Relaxed structures from a DFT study of CH2CCHCH adsorbed on Si-terminated PtSi(011) (axes b < a < c)

They can include metastable forms and reference structures, such as a clean host or a free molecule. Learned potentials proposed many of the starting structures, and made any amorphous part.

A slab (C4H4Pt48Si48), relaxed in rev-vdW-DF2 with the first 48 atoms held:
104
Lattice="13.2958 0 0 -5.9615 11.8844 0 0 0 25" pbc="T T F"
Si 6.135 1.099 6
Si 12.101 1.52 6
Si 1.321 4.07 6
Si 7.286 4.491 6
Si -3.494 7.041 6
Si 2.472 7.462 6
Si 4.988 10.012 6
Si -2.342 10.433 6
Pt 3.877 0.831 6.859
Pt 8.06 2.352 6.859
Pt -0.938 3.802 6.859
Pt 3.245 5.323 6.859
Pt 7.544 6.773 6.859
Pt -1.569 8.294 6.859
Pt 2.729 9.744 6.859
Pt 6.912 11.265 6.859
Pt 10.164 0.376 7.21
Pt 1.167 1.826 7.21
Pt 5.35 3.347 7.21
Pt 9.648 4.797 7.21
Pt 0.535 6.318 7.21
Pt 4.834 7.768 7.21
Pt -4.279 9.289 7.21
Pt 0.019 10.739 7.21
Si 7.906 0.108 8.069
Si 10.422 2.658 8.069
Si 3.091 3.079 8.069
Si 5.607 5.629 8.069
Si -1.723 6.051 8.069
Si 0.793 8.601 8.069
Si 6.758 9.022 8.069
Si -4.021 11.572 8.069
Si 4.608 0.151 9.099
Si 7.124 2.701 9.099
Si -0.206 3.122 9.099
Si 2.31 5.672 9.099
Si 8.275 6.093 9.099
Si -2.505 8.643 9.099
Si 3.461 9.065 9.099
Si 5.977 11.615 9.099
Pt 0.567 0.984 9.958
Pt 4.866 2.433 9.958
Pt 9.049 3.955 9.958
Pt 0.051 5.405 9.958
Pt 4.234 6.926 9.958
Pt 8.533 8.376 9.958
Pt -0.58 9.897 9.958
Pt 3.719 11.347 9.958
Pt -2.689 6.436 10.242
Pt 6.955 0.475 10.272
Pt 11.172 1.952 10.257
Pt 2.142 3.441 10.258
Pt 6.358 4.936 10.261
Pt 1.545 7.903 10.286
Pt 5.804 9.387 10.265
Pt -3.27 10.88 10.265
Si -1.953 4.274 11.022
Si 2.85 1.297 11.114
Si 8.942 1.632 11.134
Si 4.127 4.61 11.126
Si 6.504 7.241 11.119
Si -0.687 7.588 11.123
Si 1.696 10.214 11.129
Si 7.795 10.548 11.122
Si -0.441 1.184 12.27
Si 5.54 1.652 12.294
Si 8.023 4.19 12.301
Si 0.721 4.609 12.288
Si 3.199 7.164 12.301
Si 9.196 7.591 12.274
Si -1.569 10.141 12.29
Si 4.362 10.558 12.302
Pt 10.031 5.384 12.936
Pt 1.538 2.415 13.025
Pt 5.197 8.37 13.037
Pt -3.902 9.887 13.042
Pt 10.513 0.969 13.1
Pt -1.236 3.365 13.069
Pt 5.714 3.953 13.064
Pt 0.861 6.875 13.131
Pt 0.401 11.364 13.055
Pt 3.577 0.42 13.194
Pt 7.862 1.927 13.248
Pt 3.014 4.871 13.21
Pt 7.24 6.373 13.198
Pt -1.789 7.851 13.208
Pt 2.399 9.32 13.212
Pt 6.679 10.806 13.204
Si 9.855 3.203 14.12
Si -1.115 5.633 14.118
Si 1.296 0.16 14.159
Si 3.793 2.706 14.163
Si 4.955 6.125 14.162
Si 7.479 8.659 14.162
Si 0.125 9.092 14.174
Si 2.661 11.62 14.17
C -1.261 5.201 15.922
C 9.975 3.625 15.957
H 8.211 2.516 16.456
C -2.219 4.432 16.509
H -0.548 5.682 16.603
C 9.05 3.123 16.806
H -2.195 4.397 17.608
H 9.104 3.313 17.883

A slab (C4H4Pt48Si48), relaxed in rev-vdW-DF2 with the first 48 atoms held:
104
Lattice="13.2958 0 0 -5.9615 11.8844 0 0 0 25" pbc="T T F"
Si 6.135 1.099 6
Si 12.101 1.52 6
Si 1.321 4.07 6
Si 7.286 4.491 6
Si -3.494 7.041 6
Si 2.472 7.462 6
Si 4.988 10.012 6
Si -2.342 10.433 6
Pt 3.877 0.831 6.859
Pt 8.06 2.352 6.859
Pt -0.938 3.802 6.859
Pt 3.245 5.323 6.859
Pt 7.544 6.773 6.859
Pt -1.569 8.294 6.859
Pt 2.729 9.744 6.859
Pt 6.912 11.265 6.859
Pt 10.164 0.376 7.21
Pt 1.167 1.826 7.21
Pt 5.35 3.347 7.21
Pt 9.648 4.797 7.21
Pt 0.535 6.318 7.21
Pt 4.834 7.768 7.21
Pt -4.279 9.289 7.21
Pt 0.019 10.739 7.21
Si 7.906 0.108 8.069
Si 10.422 2.658 8.069
Si 3.091 3.079 8.069
Si 5.607 5.629 8.069
Si -1.723 6.051 8.069
Si 0.793 8.601 8.069
Si 6.758 9.022 8.069
Si -4.021 11.572 8.069
Si 4.608 0.151 9.099
Si 7.124 2.701 9.099
Si -0.206 3.122 9.099
Si 2.31 5.672 9.099
Si 8.275 6.093 9.099
Si -2.505 8.643 9.099
Si 3.461 9.065 9.099
Si 5.977 11.615 9.099
Pt 0.567 0.984 9.958
Pt 4.866 2.433 9.958
Pt 9.049 3.955 9.958
Pt 0.051 5.405 9.958
Pt 4.234 6.926 9.958
Pt 8.533 8.376 9.958
Pt -0.58 9.897 9.958
Pt 3.719 11.347 9.958
Pt 2.123 3.466 10.242
Pt 6.958 0.469 10.259
Pt 11.173 1.964 10.26
Pt 6.359 4.933 10.285
Pt -2.676 6.416 10.266
Pt 1.545 7.909 10.264
Pt 5.809 9.388 10.272
Pt -3.272 10.867 10.258
Si 2.856 1.307 11.019
Si 8.943 1.639 11.127
Si -1.977 4.269 11.119
Si 4.125 4.618 11.121
Si 6.511 7.243 11.129
Si -0.684 7.576 11.122
Si 1.704 10.21 11.114
Si 7.792 10.547 11.135
Si -0.454 1.222 12.303
Si 5.542 1.639 12.286
Si 8.018 4.193 12.299
Si 0.717 4.621 12.276
Si 3.247 7.17 12.291
Si 9.178 7.583 12.301
Si -1.583 10.093 12.269
Si 4.397 10.566 12.296
Pt 1.554 2.417 12.947
Pt 10.014 5.397 13.037
Pt 0.915 6.917 13.044
Pt 0.392 11.328 13.026
Pt 3.583 0.391 13.057
Pt 10.533 0.983 13.065
Pt 5.68 3.907 13.126
Pt 5.22 8.395 13.053
Pt -3.929 9.881 13.092
Pt 7.832 1.9 13.211
Pt -1.239 3.402 13.198
Pt 3.028 4.881 13.21
Pt 7.217 6.347 13.212
Pt -1.8 7.834 13.204
Pt 2.432 9.334 13.194
Pt 6.722 10.847 13.255
Si 1.386 0.231 14.13
Si 3.712 2.66 14.101
Si 9.772 3.153 14.165
Si -1 5.688 14.163
Si 4.943 6.125 14.174
Si 7.479 8.649 14.167
Si 0.151 9.074 14.162
Si 2.648 11.62 14.163
C 1.574 0.624 15.942
C 3.635 2.196 15.931
H 5.443 3.255 16.373
C 2.539 1.399 16.509
H 0.886 0.129 16.637
C 4.607 2.66 16.748
H 2.534 1.447 17.608
H 4.598 2.444 17.821
